Relaxed structures: Sr5Ge3 on Ge(111)

The contact is strained to fit the semiconductor's face, in one or more orientations, and the learned potential PET-MAD chose the terminations. DFT then relaxed each cell, with the semiconductor's middle held.

A periodic cell with two interfaces (Ge151Sr31), relaxed in r2SCAN:
182
Lattice="-8.0266 0 0 4.0133 -13.9025 0 -2.5488 5.7238 41.4613" pbc="T T T"
Ge -2.007 -10.427 1.229
Ge 2.007 -10.427 1.229
Ge -4.013 -6.951 1.229
Ge 0 -6.951 1.229
Ge -6.02 -3.476 1.229
Ge -2.007 -3.476 1.229
Ge -8.027 0 1.229
Ge -4.013 0 1.229
Ge -2.007 -12.744 2.048
Ge 2.007 -12.744 2.048
Ge -4.013 -9.268 2.048
Ge 0 -9.268 2.048
Ge -6.02 -5.793 2.048
Ge -2.007 -5.793 2.048
Ge -4.013 -2.317 2.048
Ge 0 -2.317 2.048
Ge -2.007 -12.744 4.506
Ge 2.007 -12.744 4.506
Ge -4.013 -9.268 4.506
Ge 0 -9.268 4.506
Ge -6.02 -5.793 4.506
Ge -2.007 -5.793 4.506
Ge -4.013 -2.317 4.506
Ge 0 -2.317 4.506
Ge -4.013 -11.585 5.325
Ge 0 -11.585 5.325
Ge -2.007 -8.11 5.325
Ge 2.007 -8.11 5.325
Ge -4.013 -4.634 5.325
Ge 0 -4.634 5.325
Ge -6.02 -1.159 5.325
Ge -2.007 -1.159 5.325
Ge -4.035 -11.555 7.808
Ge -0.036 -11.562 7.781
Ge -2.012 -8.092 7.802
Ge 2.01 -8.105 7.814
Ge -0.024 -4.667 7.783
Ge -4.029 -4.641 7.785
Ge -6.078 -1.159 7.772
Ge -2.011 -1.168 7.771
Ge -6.053 -3.484 8.546
Ge -4.044 -0.008 8.479
Ge 1.963 -10.432 8.646
Ge 0.002 -6.967 8.65
Ge -2.022 -3.486 8.594
Ge -8.069 0.038 8.62
Ge -2.027 -10.395 8.656
Ge -4.01 -6.932 8.671
Ge -4.118 -0.179 10.886
Ge -6.088 -3.522 10.981
Ge 1.87 -10.426 11.127
Ge -2.025 -10.299 11.143
Ge 0.072 -6.969 11.119
Ge -2.037 -3.453 11.056
Ge -8.105 -0.047 11.091
Ge -4.073 -6.851 11.167
Ge -5.972 1.154 11.737
Ge -4.126 -2.39 11.944
Ge -2.27 1.023 11.889
Ge -4.177 -9.175 12.002
Ge -1.922 -5.779 11.955
Ge 0.005 -2.326 11.975
Ge -6.066 -5.705 12.116
Ge 0.008 -9.213 12.219
Sr -4.137 -11.675 13.614
Ge -5.384 0.831 14.181
Sr -2.319 -8.364 14.333
Sr -6.097 -3.043 14.347
Sr -2.076 -2.376 14.293
Ge -1.349 -5.424 14.402
Ge -2.864 0.677 14.427
Sr -6.28 -6.904 15.072
Sr 0.736 -10.355 15.412
Ge -3.556 -5.047 15.532
Ge -2.108 -11.382 15.974
Ge -4.214 -10.158 16.491
Sr -4.737 -0.098 17.069
Sr -0.807 0.668 17.144
Sr -0.797 -4.789 17.372
Ge -0.23 -8.171 17.666
Sr -3.376 -7.338 17.853
Ge -7.269 -1.982 17.89
Sr -4.801 -4.015 18.169
Ge -6.474 -6.711 18.695
Sr -1.818 -10.7 18.906
Sr 2.158 -9.909 19.253
Ge -3.329 1.153 19.836
Sr -1.924 -1.729 20.004
Ge -2.433 -4.94 20.216
Sr 0.66 -4.117 20.627
Sr -5.843 -0.885 20.652
Sr -0.845 -7.545 20.821
Ge -4.256 -3.511 21.345
Sr -4.787 -6.667 21.481
Ge -3.34 -9.551 21.65
Sr -8.822 1.417 22.181
Sr -4.835 2.271 22.576
Ge -0.224 -1.73 22.818
Sr -1.857 -4.376 23.359
Sr -3.342 -1.061 23.623
Ge -6.466 -0.211 23.8
Ge 0.606 -6.468 23.991
Sr -5.596 -9.275 24.121
Sr -5.903 -3.548 24.12
Sr -2.04 -8.231 24.376
Ge -2.364 1.68 25.002
Ge -4.26 3.368 25.392
Ge -3.148 -3.289 25.983
Sr -7.155 2.091 25.982
Ge 0.612 -7.971 26.125
Sr -0.449 -1.271 26.325
Ge -3.74 -8.958 26.997
Sr -4.741 -6.047 27.067
Ge -5.322 -2.886 27.094
Sr -0.593 -5.075 27.18
Sr -4.232 0.019 27.223
Ge -1.279 -9.133 27.335
Sr -2.362 3.4 27.81
Ge -6.589 1.036 29.24
Ge -0.554 -2.462 29.341
Ge -6.643 -5.813 29.51
Ge -2.554 -5.815 29.483
Ge -4.699 -2.422 29.532
Ge -2.416 0.972 29.5
Ge -4.317 -9.22 29.565
Ge -0.58 -9.343 29.746
Ge 1.532 -8.115 30.342
Ge -2.54 -1.345 30.319
Ge -6.684 -1.211 30.345
Ge -4.556 2.111 30.326
Ge -8.456 2.236 30.343
Ge -4.593 -4.738 30.416
Ge -0.584 -4.661 30.474
Ge -2.473 -8.016 30.565
Ge 1.492 -8.215 32.825
Ge -2.581 -1.254 32.809
Ge -6.588 -1.214 32.814
Ge -8.539 2.247 32.821
Ge -4.55 2.219 32.811
Ge -4.566 -4.694 32.875
Ge -0.546 -4.699 32.91
Ge -2.535 -8.175 32.975
Ge -4.566 -7.014 33.689
Ge -0.501 -7.024 33.686
Ge -6.568 -3.519 33.675
Ge -2.56 -3.544 33.686
Ge -8.594 -0.078 33.652
Ge -4.574 -0.086 33.662
Ge -6.542 3.383 33.682
Ge -2.538 3.38 33.65
Ge -4.555 -7.02 36.136
Ge -0.542 -7.02 36.136
Ge -6.562 -3.544 36.136
Ge -2.549 -3.544 36.136
Ge -8.569 -0.069 36.136
Ge -4.555 -0.069 36.136
Ge -6.562 3.407 36.136
Ge -2.549 3.407 36.136
Ge -6.562 -5.862 36.956
Ge -2.549 -5.862 36.956
Ge -4.555 -2.386 36.956
Ge -0.542 -2.386 36.956
Ge -6.562 1.09 36.956
Ge -2.549 1.09 36.956
Ge -8.569 4.565 36.956
Ge -4.555 4.565 36.956
Ge -6.562 -5.862 39.413
Ge -2.549 -5.862 39.413
Ge -4.555 -2.386 39.413
Ge -0.542 -2.386 39.413
Ge -6.562 1.09 39.413
Ge -2.549 1.09 39.413
Ge -8.569 4.565 39.413
Ge -4.555 4.565 39.413
Ge -2.549 -8.179 40.233
Ge 1.465 -8.179 40.233
Ge -4.555 -4.703 40.233
Ge -0.542 -4.703 40.233
Ge -6.562 -1.227 40.233
Ge -2.549 -1.227 40.233
Ge -8.569 2.248 40.233
Ge -4.555 2.248 40.233

A periodic cell with two interfaces (Ge150Sr31), relaxed in r2SCAN:
181
Lattice="-8.0266 0 0 4.0133 -13.9025 0 -2.5048 -4.6729 41.2166" pbc="T T T"
Ge -4.013 -13.902 1.229
Ge 0 -13.902 1.229
Ge -2.007 -10.427 1.229
Ge 2.007 -10.427 1.229
Ge -4.013 -6.951 1.229
Ge 0 -6.951 1.229
Ge -6.02 -3.476 1.229
Ge -2.007 -3.476 1.229
Ge -2.007 -12.744 2.048
Ge 2.007 -12.744 2.048
Ge -4.013 -9.268 2.048
Ge 0 -9.268 2.048
Ge -6.02 -5.793 2.048
Ge -2.007 -5.793 2.048
Ge -4.013 -2.317 2.048
Ge 0 -2.317 2.048
Ge -2.007 -12.744 4.506
Ge 2.007 -12.744 4.506
Ge -4.013 -9.268 4.506
Ge 0 -9.268 4.506
Ge -6.02 -5.793 4.506
Ge -2.007 -5.793 4.506
Ge -4.013 -2.317 4.506
Ge 0 -2.317 4.506
Ge -4.013 -11.585 5.325
Ge 0 -11.585 5.325
Ge -6.02 -8.11 5.325
Ge -2.007 -8.11 5.325
Ge -4.013 -4.634 5.325
Ge 0 -4.634 5.325
Ge -6.02 -1.159 5.325
Ge -2.007 -1.159 5.325
Ge -3.993 -11.604 7.776
Ge 0.032 -11.6 7.758
Ge -6.003 -8.071 7.798
Ge -2.019 -8.052 7.76
Ge -4.02 -4.633 7.833
Ge -0.026 -4.638 7.774
Ge -6.022 -1.168 7.813
Ge -2.039 -1.167 7.804
Ge -1.966 -10.385 8.418
Ge 2.032 -10.409 8.527
Ge -4.035 -13.93 8.609
Ge -0.007 -6.945 8.613
Ge -6.066 -3.495 8.619
Ge -0.017 -13.877 8.688
Ge -4.005 -6.945 8.722
Ge -2.001 -3.472 8.653
Ge -1.862 -10.383 10.804
Ge -5.964 -10.372 10.968
Ge -4.065 -14.051 11.079
Ge -0.067 -6.936 11.072
Ge -6.149 -3.555 11.082
Ge -2.017 -3.449 11.122
Ge -0.112 -13.925 11.2
Ge -3.929 -6.892 11.251
Ge -2.24 -12.598 11.773
Ge -3.855 -9.385 11.823
Ge 2.101 -12.651 11.892
Ge 0.074 -9.267 11.941
Ge -4.163 -2.454 11.94
Ge -6.077 -5.877 12.02
Ge -1.944 -5.674 12.191
Ge -8.022 -2.391 12.259
Sr 1.584 -14.999 13.798
Ge -3.178 -11.123 13.781
Sr -0.196 -11.759 13.908
Sr -1.763 -8.078 14.137
Ge -6.567 -6.112 14.443
Ge -5.19 -12.237 14.473
Sr -5.718 -9.078 14.451
Sr -5.356 -3.316 14.741
Sr -1.323 -4.5 15.444
Ge -4.192 -6.471 15.601
Ge -0.828 -14.149 15.931
Sr -3.828 -14.859 16.036
Ge 0.999 -15.676 16.793
Sr -2.512 -11.574 16.936
Sr 1.443 -12.474 17.33
Sr -6.762 -6.794 17.415
Ge -0.112 -9.698 17.716
Ge -7.196 -3.487 17.9
Sr -2.669 -7.679 18.063
Sr -4.094 -4.421 18.124
Ge -0.98 -4.977 18.846
Sr -1.456 -14.915 19.002
Sr 2.551 -15.767 19.514
Ge -4.024 -12.884 19.737
Sr -5.54 -9.968 19.892
Ge -4.998 -6.778 20.207
Sr -1.547 -10.842 20.546
Sr -0.1 -7.526 20.654
Sr -6.607 -4.18 21.055
Ge -3.198 -8.241 21.221
Sr -2.661 -5.1 21.714
Ge -0.136 -16.095 22.206
Sr 1.315 -13.161 22.271
Sr -2.603 -13.96 22.717
Ge -7.234 -10.044 22.687
Sr -5.615 -7.354 23.295
Sr -4.085 -10.551 23.365
Ge -8.055 -5.331 23.74
Ge -1.027 -11.51 23.768
Sr -1.427 -8.192 23.972
Sr -5.351 -16.362 24.187
Ge -5.068 -13.081 24.825
Sr -5.542 -3.741 24.803
Ge -4.064 -8.336 25.792
Sr 0.058 -14.173 25.961
Sr -6.861 -10.584 26.052
Sr -2.278 -5.496 26.748
Sr -2.8 -11.617 26.762
Ge -3.217 -15.997 26.93
Ge -1.883 -8.678 26.942
Ge -4.771 -14.038 27.037
Ge 2.128 -16.259 27.163
Sr -6.61 -6.911 27.229
Ge -0.47 -12.769 28.939
Ge -6.508 -9.356 29.126
Ge -4.493 -5.745 29.156
Ge -2.571 -16.278 29.33
Ge -4.592 -12.899 29.348
Ge -2.454 -9.255 29.31
Ge -8.559 -5.834 29.309
Ge 1.569 -16.314 29.529
Ge -0.517 -15.043 30.019
Ge -2.455 -11.669 30.034
Ge -4.545 -8.112 30.046
Ge -6.599 -11.629 30.068
Ge -8.435 -8.158 30.192
Ge -6.523 -4.702 30.155
Ge -2.526 -4.744 30.262
Ge -4.483 -15.128 30.357
Ge -0.503 -15.097 32.528
Ge -2.516 -11.635 32.545
Ge -4.51 -8.151 32.54
Ge -6.527 -11.642 32.558
Ge -8.501 -8.16 32.636
Ge -6.508 -4.687 32.613
Ge -2.52 -4.707 32.691
Ge -4.505 -15.103 32.756
Ge -0.51 -17.402 33.427
Ge -6.546 -13.938 33.431
Ge -2.475 -13.932 33.435
Ge -4.525 -10.465 33.386
Ge -0.498 -10.481 33.411
Ge -6.496 -6.999 33.433
Ge -2.508 -7.03 33.438
Ge -4.505 -17.448 33.45
Ge -4.512 -17.417 35.892
Ge -0.498 -17.417 35.892
Ge -6.518 -13.941 35.892
Ge -2.505 -13.941 35.892
Ge -4.512 -10.466 35.892
Ge -0.498 -10.466 35.892
Ge -6.518 -6.99 35.892
Ge -2.505 -6.99 35.892
Ge -6.518 -16.258 36.711
Ge -2.505 -16.258 36.711
Ge -4.512 -12.783 36.711
Ge -0.498 -12.783 36.711
Ge -6.518 -9.307 36.711
Ge -2.505 -9.307 36.711
Ge -8.525 -5.831 36.711
Ge -4.512 -5.831 36.711
Ge -6.518 -16.258 39.169
Ge -2.505 -16.258 39.169
Ge -4.512 -12.783 39.169
Ge -0.498 -12.783 39.169
Ge -6.518 -9.307 39.169
Ge -2.505 -9.307 39.169
Ge -8.525 -5.831 39.169
Ge -4.512 -5.831 39.169
Ge -4.512 -15.1 39.988
Ge -0.498 -15.1 39.988
Ge -6.518 -11.624 39.988
Ge -2.505 -11.624 39.988
Ge -8.525 -8.148 39.988
Ge -4.512 -8.148 39.988
Ge -6.518 -4.673 39.988
Ge -2.505 -4.673 39.988
